Relaxed structures from a DFT study of a free-standing (10-10) film of 12 cation layers cut from α (corundum, R-3c) Al2O3; indexed on a 4.8 × 4.8 × 13.0 Å cell, with 9 H2O taken up on each face per 62 Å² cell

They can include metastable forms, forms that only their symmetry keeps from distorting, and reference structures, such as a clean host or a free molecule. Many lattices were held, and may come from another functional. Learned potentials proposed many of the starting structures, and made any amorphous part.

A film (48 Al, 36 H and 90 O atoms), relaxed in r2SCAN+rVV10:
174
Lattice="4.7496 0 0 0 12.9631 0 0 0 38.3" pbc="T T F"
H 1.175 3.686 6.987
H 1.957 4.905 7.575
O 1.117 4.367 7.663
H 4.195 5.24 7.651
O 3.363 5.708 7.854
H 4.03 7.346 8.219
O 4.612 8.056 8.559
H 3.264 5.593 8.857
H 4.052 8.709 9.031
H 1.501 3.645 9.309
H 2.862 0.611 9.371
H 1.076 7.671 9.443
H 2.918 10.435 9.416
H 2.259 2.286 10.019
O 1.882 7.643 10.043
H 2.302 8.571 10.015
O 3.06 1.214 10.097
O 3.173 9.796 10.094
O 1.608 3.17 10.158
O 3.199 5.397 10.403
H 0.677 11.941 10.445
O 1.645 11.948 10.35
H 4.156 5.357 10.635
H 4.499 3.285 10.847
H 0.235 1.112 10.927
H 4.412 7.643 10.875
H 0.147 10.051 10.942
Al 2.451 0.234 11.57
O 3.927 3.221 11.62
Al 2.334 4.157 11.598
O 0.95 5.464 11.582
Al 2.315 6.688 11.57
O 0.808 9.712 11.567
Al 2.413 10.666 11.58
O 3.805 11.948 11.623
O 0.763 1.076 11.744
O 3.964 7.566 11.728
O 3.105 5.421 12.898
O 1.642 11.898 12.9
O 3.293 1.088 12.992
Al 4.734 2.383 13.01
Al 0.027 6.187 12.995
O 1.45 7.571 12.961
Al 0.02 8.885 12.985
Al 4.732 12.661 12.997
O 1.628 3.248 13.068
O 3.118 9.725 13.053
O 0.723 1.078 14.235
O 4.03 7.558 14.215
Al 2.381 8.4 14.337
Al 2.372 11.04 14.346
Al 2.37 1.914 14.354
O 3.82 3.239 14.369
Al 2.382 4.555 14.355
O 0.931 9.716 14.36
O 0.735 5.391 14.478
O 4.02 11.871 14.488
O 1.643 3.233 15.61
O 3.11 9.711 15.6
Al 0.001 0.235 15.728
Al 0 4.077 15.734
O 3.299 5.4 15.727
Al 0 6.722 15.72
Al 0.003 10.558 15.728
O 1.456 11.878 15.73
O 3.101 1.075 15.838
O 1.651 7.556 15.825
O 0.729 5.398 16.987
O 4.023 11.878 16.992
O 0.919 1.077 17.097
Al 2.374 2.395 17.096
Al 2.375 6.238 17.093
O 3.832 7.561 17.089
Al 2.378 8.879 17.087
Al 2.376 12.717 17.097
O 4.02 3.237 17.21
O 0.731 9.717 17.206
O 1.65 7.558 18.35
O 3.101 1.077 18.359
Al 4.749 1.917 18.469
O 1.455 3.237 18.465
Al 0.001 4.559 18.469
Al 0.003 8.4 18.462
O 3.296 9.719 18.461
Al 0.001 11.04 18.47
O 3.104 5.399 18.576
O 1.648 11.88 18.58
O 4.023 3.238 19.727
O 0.729 9.72 19.723
Al 2.374 0.236 19.84
Al 2.376 4.077 19.834
O 0.922 5.399 19.838
Al 2.378 6.719 19.834
Al 2.376 10.559 19.833
O 3.83 11.88 19.842
O 4.025 7.559 19.944
O 0.727 1.078 19.953
O 3.106 5.399 21.092
O 1.645 11.882 21.097
O 3.294 1.075 21.214
Al 0.002 2.398 21.209
Al 0.003 6.242 21.208
O 1.458 7.559 21.206
Al 0.001 8.883 21.205
Al 4.748 12.721 21.216
O 1.648 3.238 21.316
O 3.104 9.721 21.311
O 0.726 1.08 22.478
O 4.025 7.561 22.464
Al 2.376 1.914 22.584
O 3.828 3.236 22.576
Al 2.378 4.559 22.569
Al 2.376 8.401 22.575
O 0.921 9.722 22.572
Al 2.374 11.042 22.575
O 0.734 5.404 22.693
O 4.017 11.888 22.702
O 1.642 3.245 23.825
O 3.107 9.729 23.815
Al 4.745 4.082 23.948
O 3.307 5.397 23.934
Al 0.007 6.722 23.949
O 1.446 11.883 23.943
Al 4.746 0.236 23.966
Al 0.005 10.56 23.957
O 3.097 1.079 24.088
O 1.655 7.558 24.068
O 0.749 5.388 25.235
O 0.927 1.065 25.342
Al 2.35 2.449 25.309
Al 2.393 6.253 25.292
O 3.834 7.548 25.311
Al 2.395 8.938 25.306
O 4.009 11.874 25.25
Al 2.358 12.714 25.318
O 4.022 3.216 25.405
O 0.735 9.702 25.403
O 3.163 1.071 26.575
O 1.614 7.56 26.558
Al 0.061 1.949 26.732
O 1.427 3.172 26.721
Al 0.043 4.48 26.706
O 3.2 5.415 26.682
Al 4.676 8.402 26.733
O 3.322 9.65 26.68
Al 4.714 10.933 26.723
O 1.57 11.887 26.736
H 2.715 0.993 27.428
H 2.142 7.524 27.376
H 2.23 11.548 27.36
H 2.626 5.35 27.455
H 2.97 3.279 27.669
O 3.927 3.239 27.9
H 1.7 9.658 27.857
O 0.732 9.65 27.953
O 0.769 5.467 28.146
O 4.067 7.422 28.206
O 3.955 11.802 28.209
H 0.076 0.065 28.288
O 0.495 0.994 28.259
H 0.118 6.351 28.285
H 1.302 0.967 28.858
H 4.265 8.025 28.931
H 4.209 11.163 28.887
H 0.88 4.992 28.994
H 3.077 12.893 29.268
H 3.869 3.045 29.447
O 2.518 0.585 29.738
H 3.102 1.293 30.08
O 3.774 2.93 30.45
O 1.27 4.271 30.639
H 2.942 3.397 30.654
H 0.43 3.733 30.729
H 1.212 4.955 31.313

A film (48 Al, 36 H and 90 O atoms), relaxed in r2SCAN+rVV10:
174
Lattice="4.7496 0 0 0 12.9631 0 0 0 38.4" pbc="T T F"
H 1.307 2.925 7.023
O 1.18 3.824 7.336
H 1.894 6.339 7.275
H 2.083 4.234 7.389
H 0.363 6.426 7.513
H 4.26 4.562 7.63
O 1.195 6.911 7.618
O 3.476 5.127 7.762
H 3.366 5.246 8.765
H 1.57 7.293 9.211
H 1.468 3.638 9.324
H 2.662 0.551 9.406
H 3.083 10.268 9.371
H 2.412 2.073 10.002
H 2.262 8.571 10.003
O 3.009 1.182 10.054
O 1.692 7.7 10.104
O 3.174 9.701 10.142
O 1.572 3.177 10.165
O 3.195 5.439 10.334
O 1.645 11.958 10.338
H 0.678 11.918 10.451
H 4.148 5.415 10.588
H 0.286 1.153 10.905
H 4.581 3.37 10.871
H 4.469 7.684 10.886
H 0.167 9.899 10.867
Al 2.328 4.154 11.545
Al 2.424 10.65 11.547
Al 2.428 0.208 11.623
O 3.929 3.213 11.574
O 0.954 5.474 11.569
Al 2.319 6.7 11.56
O 0.802 9.747 11.588
O 3.8 11.965 11.606
O 0.769 1.082 11.741
O 3.974 7.575 11.714
O 3.113 5.428 12.857
O 1.642 11.915 12.892
O 3.292 1.103 12.981
Al 4.731 2.404 12.992
O 1.63 3.26 13.047
Al 0.031 6.202 12.972
O 1.454 7.58 12.954
Al 0.014 8.897 12.981
O 3.113 9.739 13.049
Al 4.726 12.669 12.989
O 0.72 1.091 14.22
O 4.028 7.569 14.204
Al 2.366 1.934 14.344
Al 2.383 4.57 14.322
Al 2.38 8.411 14.327
Al 2.37 11.045 14.336
O 3.82 3.255 14.351
O 0.928 9.729 14.353
O 0.736 5.404 14.46
O 4.016 11.883 14.476
O 1.642 3.246 15.593
O 3.109 9.723 15.593
Al 0 0.25 15.716
Al 0 4.092 15.717
O 3.297 5.413 15.706
Al 0 6.734 15.704
Al 0.002 10.57 15.72
O 1.454 11.891 15.718
O 3.101 1.089 15.825
O 1.65 7.569 15.814
O 0.728 5.409 16.971
O 4.022 11.892 16.981
O 0.919 1.091 17.085
Al 2.374 2.409 17.082
Al 2.376 6.249 17.078
O 3.832 7.572 17.077
Al 2.377 8.89 17.077
Al 2.375 12.73 17.086
O 4.02 3.25 17.196
O 0.731 9.73 17.197
O 3.101 1.09 18.347
O 1.649 7.57 18.338
Al 4.748 1.929 18.458
O 1.454 3.25 18.453
Al 0.001 4.57 18.455
Al 0.002 8.411 18.451
O 3.296 9.731 18.451
Al 0 11.052 18.46
O 3.103 5.41 18.562
O 1.647 11.893 18.57
O 4.023 3.249 19.716
O 0.728 9.731 19.713
Al 2.374 0.249 19.83
Al 2.376 4.089 19.823
O 0.921 5.41 19.825
Al 2.377 6.73 19.821
Al 2.375 10.571 19.823
O 3.829 11.892 19.833
O 0.726 1.09 19.943
O 4.024 7.57 19.933
O 3.105 5.41 21.081
O 1.645 11.894 21.088
O 3.294 1.087 21.205
Al 0.001 2.411 21.201
Al 0.002 6.252 21.196
O 1.457 7.57 21.194
Al 0.001 8.893 21.195
Al 4.748 12.734 21.207
O 1.648 3.249 21.306
O 3.103 9.732 21.302
O 0.726 1.09 22.469
O 4.025 7.571 22.454
Al 2.376 1.925 22.577
O 3.828 3.246 22.569
Al 2.377 4.568 22.559
Al 2.376 8.41 22.563
O 0.921 9.733 22.564
Al 2.373 11.054 22.565
O 0.734 5.414 22.683
O 4.016 11.9 22.695
O 1.641 3.255 23.816
O 3.108 9.74 23.806
O 3.306 5.407 23.922
Al 0.009 6.726 23.935
Al 0.005 10.574 23.946
O 1.445 11.892 23.938
Al 4.744 0.25 23.959
Al 4.743 4.089 23.95
O 3.095 1.088 24.081
O 1.655 7.569 24.057
O 0.747 5.399 25.227
O 4.006 11.881 25.245
O 0.924 1.075 25.334
Al 2.349 2.463 25.303
Al 2.393 6.254 25.282
O 3.834 7.556 25.296
Al 2.399 8.945 25.292
Al 2.354 12.728 25.313
O 4.018 3.228 25.403
O 0.735 9.71 25.394
O 1.609 7.572 26.537
O 3.162 1.079 26.569
Al 0.057 1.971 26.723
O 1.428 3.181 26.709
Al 0.051 4.51 26.73
O 3.196 5.444 26.69
Al 4.691 8.429 26.681
O 3.323 9.651 26.674
Al 4.707 10.952 26.722
O 1.566 11.893 26.729
H 2.709 1.015 27.421
H 2.569 5.313 27.418
H 2.095 7.493 27.372
H 2.224 11.588 27.374
H 2.971 3.29 27.672
H 1.7 9.671 27.844
O 3.929 3.25 27.898
O 0.732 9.655 27.943
O 0.796 5.482 28.127
O 0.502 1.006 28.247
O 4.118 7.441 28.214
O 3.942 11.813 28.203
H 0.081 0.084 28.283
H 0.005 6.518 28.278
H 1.3 0.991 28.859
H 4.406 8.047 28.91
H 4.18 11.176 28.889
H 0.905 4.992 28.959
H 3.077 12.932 29.28
H 3.89 3.062 29.456
O 2.515 0.62 29.747
H 3.097 1.334 30.088
O 3.799 2.932 30.455
H 2.973 3.405 30.674
O 1.322 4.248 30.706
H 0.478 3.718 30.764
H 1.242 4.931 31.377

A film (48 Al, 36 H and 90 O atoms), relaxed in r2SCAN+rVV10:
174
Lattice="4.7496 0 0 0 12.9631 0 0 0 37.9" pbc="T T F"
H 3.585 10.168 6.982
H 2.806 11.389 7.57
H 0.569 11.722 7.647
O 3.646 10.85 7.656
O 1.4 12.191 7.851
H 0.725 0.866 8.214
O 0.142 1.576 8.552
H 1.496 12.077 8.854
H 0.701 2.228 9.026
H 3.256 10.129 9.305
H 3.679 1.193 9.439
H 1.836 3.957 9.415
H 1.89 7.097 9.369
O 2.874 1.166 10.042
H 2.453 2.094 10.013
H 2.495 8.772 10.015
O 1.582 3.318 10.092
O 1.694 7.7 10.095
O 3.146 9.655 10.154
O 3.109 5.47 10.347
H 4.077 5.463 10.443
O 1.556 11.883 10.401
H 0.599 11.843 10.632
H 0.257 9.77 10.845
H 0.342 1.166 10.875
H 4.608 3.573 10.942
H 4.521 7.597 10.925
Al 2.44 0.21 11.569
O 3.948 3.234 11.566
Al 2.342 4.187 11.578
O 0.95 5.47 11.622
Al 2.304 6.719 11.568
O 0.829 9.706 11.618
Al 2.422 10.643 11.595
O 3.806 11.95 11.58
O 0.792 1.088 11.727
O 3.992 7.561 11.742
O 3.113 5.419 12.898
O 1.651 11.906 12.896
O 3.306 1.093 12.96
Al 4.736 2.407 12.984
Al 0.023 6.182 12.996
O 1.463 7.573 12.99
Al 0.022 8.869 13.008
Al 4.729 12.672 12.993
O 1.638 3.247 13.052
O 3.128 9.733 13.065
O 0.726 1.079 14.214
O 4.033 7.562 14.234
Al 2.374 1.922 14.336
Al 2.384 4.561 14.345
O 3.825 3.238 14.359
Al 2.386 8.398 14.352
O 0.936 9.724 14.367
Al 2.374 11.039 14.353
O 0.736 5.392 14.487
O 4.02 11.876 14.476
O 1.646 3.232 15.6
O 3.113 9.717 15.608
Al 0.005 0.243 15.719
Al 0.003 4.078 15.728
O 3.3 5.399 15.73
Al 0.005 6.72 15.727
Al 0.007 10.561 15.733
O 1.457 11.884 15.726
O 3.104 1.077 15.824
O 1.654 7.559 15.837
O 0.733 5.399 16.992
O 4.027 11.881 16.985
O 0.923 1.081 17.088
Al 2.378 2.399 17.086
Al 2.38 6.238 17.097
O 3.837 7.561 17.096
Al 2.382 8.878 17.094
Al 2.38 12.721 17.092
O 4.024 3.238 17.206
O 0.735 9.72 17.209
O 3.105 1.078 18.35
O 1.654 7.56 18.358
Al 0.003 1.919 18.463
O 1.459 3.239 18.462
Al 0.005 4.56 18.47
Al 0.007 8.4 18.469
O 3.302 9.72 18.464
Al 0.005 11.042 18.468
O 3.108 5.399 18.581
O 1.652 11.882 18.575
O 4.027 3.238 19.724
O 0.734 9.72 19.726
Al 2.378 0.238 19.834
Al 2.38 4.077 19.834
O 0.926 5.399 19.843
Al 2.382 6.719 19.84
Al 2.381 10.559 19.834
O 3.834 11.882 19.837
O 0.731 1.079 19.945
O 4.03 7.559 19.952
O 3.111 5.4 21.1
O 1.651 11.881 21.092
O 3.298 1.078 21.207
Al 0.005 2.398 21.206
Al 0.007 6.241 21.214
O 1.463 7.557 21.214
Al 0.008 8.882 21.211
Al 0.004 12.721 21.21
O 1.651 3.239 21.314
O 3.109 9.719 21.313
O 0.729 1.08 22.469
O 4.033 7.558 22.476
Al 2.378 1.915 22.576
O 3.832 3.239 22.574
Al 2.383 4.558 22.576
Al 2.383 8.397 22.583
O 0.93 9.718 22.578
Al 2.382 11.04 22.569
O 0.74 5.405 22.703
O 4.023 11.887 22.693
O 1.642 3.243 23.82
O 3.119 9.727 23.817
Al 0.001 4.079 23.948
O 1.454 11.882 23.932
Al 4.747 0.235 23.955
O 3.314 5.395 23.955
Al 0.02 6.721 23.963
Al 0.016 10.563 23.964
O 3.1 1.081 24.075
O 1.668 7.555 24.085
O 4.016 11.873 25.231
O 0.922 1.067 25.324
Al 2.347 2.436 25.305
O 0.769 5.383 25.254
Al 2.408 6.242 25.319
O 3.847 7.541 25.334
Al 2.408 8.952 25.305
Al 2.366 12.713 25.302
O 3.997 3.242 25.408
O 0.742 9.7 25.408
O 3.16 1.067 26.559
O 1.63 7.574 26.58
O 1.42 3.159 26.695
Al 0.025 4.417 26.697
Al 4.708 8.447 26.723
O 3.335 9.661 26.692
O 1.571 11.883 26.696
Al 0.077 1.902 26.754
O 3.2 5.447 26.816
Al 4.697 10.988 26.754
H 2.679 0.953 27.396
H 3.458 6.204 27.411
H 2.167 7.678 27.382
H 2.207 11.77 27.426
H 2.984 3.219 27.693
H 1.755 9.752 27.814
O 3.942 3.174 27.91
H 1.799 5.359 27.875
O 0.788 9.689 27.939
O 4.107 7.405 28.14
O 3.933 11.926 28.143
O 0.725 0.955 28.22
O 0.856 5.312 28.161
H 0.464 6.227 28.296
H 0.156 0.108 28.364
H 3.95 7.927 28.944
H 3.842 11.364 28.923
H 0.892 1.441 29.092
H 0.055 9.633 29.393
H 3.83 3.491 29.468
O 4.056 9.526 30.044
O 1.246 2.105 30.477
H 2.056 2.648 30.524
O 3.654 3.574 30.455
H 3.655 4.517 30.642
H 0.501 2.699 30.686
H 4.444 9.602 30.918

A film (48 Al, 36 H and 90 O atoms), relaxed in r2SCAN+rVV10:
174
Lattice="4.7496 0 0 0 12.9631 0 0 0 37.7" pbc="T T F"
H 2.313 12.358 7.008
H 1.045 5.81 7.191
O 3.031 12.714 7.539
H 3.713 11.986 7.659
O 1.296 5.571 8.086
O 4.743 10.881 8.192
H 1.298 6.412 8.615
H 4.158 10.251 8.653
H 2.999 0.725 8.918
H 0.506 11.282 8.933
H 1.513 3.794 9.088
H 2.921 5.448 9.194
H 2.311 11.893 9.236
H 2.507 2.066 9.708
H 2.287 8.736 9.736
O 3.066 1.192 9.786
O 1.575 7.575 9.828
O 1.598 3.23 9.87
O 3.053 9.492 9.924
O 1.736 11.873 10.014
O 3.197 5.433 10.117
H 0.685 7.794 10.164
H 3.714 8.888 10.346
H 4.64 3.288 10.545
H 0.307 1.071 10.581
H 0.273 5.412 10.597
H 0.141 10.613 11.128
Al 2.46 0.174 11.279
O 4.005 3.2 11.28
Al 2.43 4.114 11.257
O 0.921 5.439 11.334
Al 2.408 6.753 11.278
O 0.714 9.819 11.281
Al 2.387 10.608 11.309
O 3.823 11.87 11.345
O 0.797 1.029 11.416
O 4 7.57 11.472
O 3.075 5.4 12.56
O 1.649 11.889 12.572
O 3.317 1.066 12.657
Al 0.017 2.375 12.688
O 1.662 3.226 12.739
Al 4.707 6.282 12.716
O 1.449 7.57 12.675
Al 4.74 8.847 12.659
Al 4.74 12.659 12.696
O 3.098 9.721 12.786
O 0.738 1.065 13.912
Al 2.39 1.908 14.031
O 3.83 3.224 14.043
Al 2.363 4.549 14.033
O 4.013 7.555 13.977
Al 2.367 11.024 14.05
Al 2.363 8.396 14.051
O 0.911 9.707 14.059
O 0.715 5.391 14.153
O 4.017 11.867 14.181
O 1.641 3.226 15.287
O 3.094 9.71 15.316
Al 0.003 0.226 15.418
Al 4.741 4.07 15.414
O 3.286 5.382 15.418
Al 4.745 6.71 15.438
Al 4.744 10.542 15.425
O 1.452 11.874 15.419
O 3.105 1.069 15.52
O 1.643 7.546 15.539
O 0.722 5.385 16.68
O 4.022 11.871 16.685
O 0.92 1.072 16.781
Al 2.37 2.389 16.779
Al 2.37 6.226 16.793
O 3.823 7.544 16.804
Al 2.368 8.866 16.795
Al 2.376 12.709 16.788
O 4.018 3.228 16.897
O 0.722 9.707 16.908
O 3.099 1.067 18.042
O 1.64 7.545 18.058
Al 4.746 1.907 18.157
O 1.452 3.229 18.156
Al 4.745 4.547 18.163
Al 4.743 8.388 18.17
O 3.289 9.707 18.165
Al 4.746 11.028 18.163
O 3.097 5.386 18.276
O 1.644 11.869 18.269
O 4.019 3.227 19.419
O 0.721 9.707 19.426
Al 2.372 0.225 19.525
Al 2.371 4.066 19.532
O 0.915 5.384 19.539
Al 2.369 6.706 19.538
Al 2.369 10.548 19.532
O 3.826 11.869 19.531
O 0.726 1.068 19.637
O 4.016 7.546 19.653
O 3.098 5.386 20.798
O 1.644 11.87 20.787
O 3.293 1.069 20.891
Al 4.745 2.387 20.903
Al 4.745 6.224 20.915
O 1.446 7.541 20.914
Al 4.739 8.868 20.907
Al 4.747 12.71 20.9
O 1.644 3.228 21.016
O 3.093 9.705 21.01
O 0.723 1.067 22.156
O 4.01 7.544 22.176
Al 2.37 1.904 22.256
O 3.83 3.231 22.277
Al 2.375 4.543 22.281
Al 2.362 8.388 22.277
O 0.913 9.702 22.276
Al 2.371 11.035 22.27
O 0.725 5.388 22.408
O 4.022 11.866 22.379
O 1.651 3.222 23.542
O 3.098 9.709 23.514
Al 0.003 0.217 23.644
Al 4.748 10.553 23.646
O 1.454 11.87 23.636
O 3.103 1.058 23.718
Al 0.003 4.065 23.662
O 3.286 5.39 23.652
Al 4.725 6.706 23.664
O 1.627 7.549 23.783
O 4.017 11.856 24.909
O 0.917 1.044 25.02
Al 2.409 2.332 24.979
O 0.704 5.387 24.956
Al 2.349 6.239 25.007
O 3.798 7.548 25.038
Al 2.374 8.917 24.999
Al 2.375 12.73 25.037
O 4.041 3.214 25.136
O 0.716 9.688 25.123
O 3.117 1.044 26.223
O 1.567 7.585 26.279
Al 4.709 1.861 26.418
O 1.445 3.175 26.361
Al 4.686 4.501 26.438
O 3.11 5.413 26.415
Al 4.654 8.44 26.416
O 3.29 9.707 26.35
Al 4.727 10.969 26.386
O 1.65 11.758 26.414
H 2.223 10.964 26.568
H 2.094 3.203 27.098
H 2.057 7.543 27.114
H 2.476 5.326 27.151
H 3.404 12.694 27.344
H 1.681 0.82 27.534
O 3.919 3.181 27.578
O 0.627 9.705 27.682
O 0.767 5.385 27.825
O 4.061 12.087 27.77
O 0.792 1.04 27.869
O 4.045 7.422 27.908
H 4.606 6.55 27.989
H 0.077 12.839 27.961
H 4.193 3.167 28.502
H 0.05 9.682 28.459
H 0.854 4.821 28.607
H 4.104 7.891 28.775
H 1.842 10.318 28.764
H 2.944 11.346 29.041
H 1.072 2.207 29.079
O 2.352 10.723 29.504
O 1.076 3.049 29.607
H 3.376 9.613 30.025
O 4.057 8.883 30.144
H 1.332 2.811 30.5
H 0.017 9.23 30.692

A film (48 Al, 36 H and 90 O atoms), relaxed in r2SCAN+rVV10:
174
Lattice="4.7496 0 0 0 12.9631 0 0 0 37.7" pbc="T T F"
H 2.28 12.385 7.019
H 1.047 5.826 7.195
O 3.008 12.75 7.529
H 3.69 12.023 7.652
O 1.296 5.586 8.09
O 4.726 10.92 8.196
H 1.297 6.427 8.62
H 4.147 10.283 8.654
H 2.989 0.742 8.919
H 0.491 11.317 8.937
H 1.513 3.809 9.091
H 2.924 5.462 9.197
H 2.31 11.904 9.24
H 2.506 2.082 9.713
H 2.286 8.749 9.74
O 3.064 1.207 9.788
O 1.575 7.591 9.831
O 1.597 3.246 9.874
O 3.051 9.509 9.926
O 1.734 11.888 10.017
O 3.198 5.448 10.121
H 0.685 7.808 10.168
H 3.716 8.908 10.345
H 4.641 3.304 10.547
H 0.306 1.086 10.583
H 0.273 5.426 10.6
H 0.141 10.627 11.131
Al 2.46 0.189 11.282
O 4.005 3.215 11.282
Al 2.43 4.128 11.26
O 0.921 5.454 11.337
Al 2.408 6.767 11.281
O 0.713 9.833 11.284
Al 2.386 10.622 11.313
O 3.823 11.885 11.347
O 0.797 1.044 11.419
O 4 7.584 11.476
O 3.075 5.414 12.563
O 1.648 11.904 12.575
O 3.316 1.08 12.66
Al 0.017 2.39 12.69
O 1.662 3.241 12.742
Al 4.707 6.297 12.719
O 1.449 7.584 12.678
Al 4.739 8.862 12.661
Al 4.739 12.674 12.699
O 3.097 9.736 12.789
O 0.738 1.079 13.915
Al 2.39 1.922 14.034
O 3.83 3.238 14.046
Al 2.363 4.563 14.036
O 4.012 7.57 13.98
Al 2.363 8.41 14.055
O 0.911 9.722 14.062
Al 2.367 11.038 14.053
O 0.715 5.406 14.156
O 4.016 11.882 14.185
O 1.64 3.24 15.29
O 3.093 9.725 15.319
Al 0.003 0.24 15.421
Al 4.741 4.084 15.417
O 3.286 5.396 15.422
Al 4.745 6.724 15.441
Al 4.744 10.556 15.429
O 1.452 11.889 15.422
O 3.106 1.084 15.523
O 1.643 7.56 15.543
O 0.722 5.399 16.683
O 4.022 11.885 16.688
O 0.921 1.086 16.785
Al 2.371 2.403 16.783
Al 2.37 6.24 16.796
O 3.823 7.558 16.808
Al 2.369 8.88 16.798
Al 2.376 12.723 16.792
O 4.018 3.242 16.901
O 0.722 9.721 16.912
O 3.1 1.081 18.046
O 1.64 7.559 18.062
Al 4.747 1.921 18.161
O 1.452 3.243 18.159
Al 4.746 4.561 18.167
Al 4.744 8.402 18.174
O 3.29 9.721 18.168
Al 4.747 11.042 18.167
O 3.098 5.4 18.28
O 1.645 11.883 18.273
O 4.02 3.241 19.423
O 0.723 9.721 19.43
Al 2.374 0.239 19.529
Al 2.372 4.08 19.536
O 0.916 5.398 19.543
Al 2.37 6.72 19.542
Al 2.371 10.562 19.536
O 3.828 11.884 19.535
O 0.728 1.082 19.641
O 4.017 7.56 19.657
O 3.1 5.4 20.802
O 1.646 11.884 20.791
O 3.294 1.084 20.895
Al 4.748 2.401 20.907
Al 4.747 6.238 20.92
O 1.447 7.555 20.918
Al 4.741 8.882 20.911
Al 4.749 12.724 20.905
O 1.646 3.242 21.02
O 3.095 9.719 21.015
O 0.725 1.082 22.16
O 4.012 7.559 22.18
Al 2.373 1.918 22.261
O 3.832 3.246 22.282
Al 2.377 4.558 22.285
Al 2.365 8.403 22.281
O 0.915 9.717 22.28
Al 2.374 11.049 22.275
O 0.728 5.402 22.413
O 4.024 11.881 22.384
O 1.653 3.237 23.547
O 3.101 9.724 23.518
Al 0.005 0.233 23.649
Al 0.001 10.568 23.65
O 1.457 11.885 23.641
O 3.105 1.073 23.724
Al 0.006 4.079 23.667
O 3.288 5.404 23.657
Al 4.728 6.72 23.669
O 1.63 7.563 23.787
O 4.02 11.87 24.914
O 0.919 1.059 25.026
Al 2.412 2.347 24.985
O 0.707 5.402 24.961
Al 2.352 6.254 25.012
O 3.801 7.563 25.043
Al 2.378 8.932 25.003
Al 2.378 12.745 25.042
O 4.044 3.229 25.141
O 0.719 9.702 25.127
O 3.119 1.059 26.229
O 1.571 7.599 26.283
Al 4.712 1.875 26.423
O 1.448 3.19 26.367
Al 4.689 4.515 26.443
O 3.114 5.429 26.421
Al 4.657 8.455 26.42
O 3.294 9.721 26.355
Al 4.731 10.983 26.39
O 1.654 11.773 26.419
H 2.226 10.979 26.572
H 2.097 3.218 27.103
H 2.061 7.558 27.119
H 2.478 5.34 27.155
H 3.405 12.704 27.353
H 1.684 0.837 27.538
O 3.921 3.196 27.584
O 0.634 9.718 27.684
O 0.771 5.399 27.83
O 4.065 12.099 27.776
O 0.794 1.055 27.875
O 4.053 7.436 27.916
H 4.612 6.562 27.992
H 0.08 12.853 27.966
H 4.197 3.183 28.507
H 0.062 9.697 28.464
H 0.855 4.835 28.612
H 4.128 7.904 28.782
H 1.867 10.301 28.765
H 2.959 11.338 29.048
H 1.067 2.221 29.085
O 2.377 10.703 29.507
O 1.069 3.064 29.613
H 3.421 9.608 30.042
O 4.111 8.888 30.161
H 1.316 2.826 30.509
H 0.081 9.255 30.681
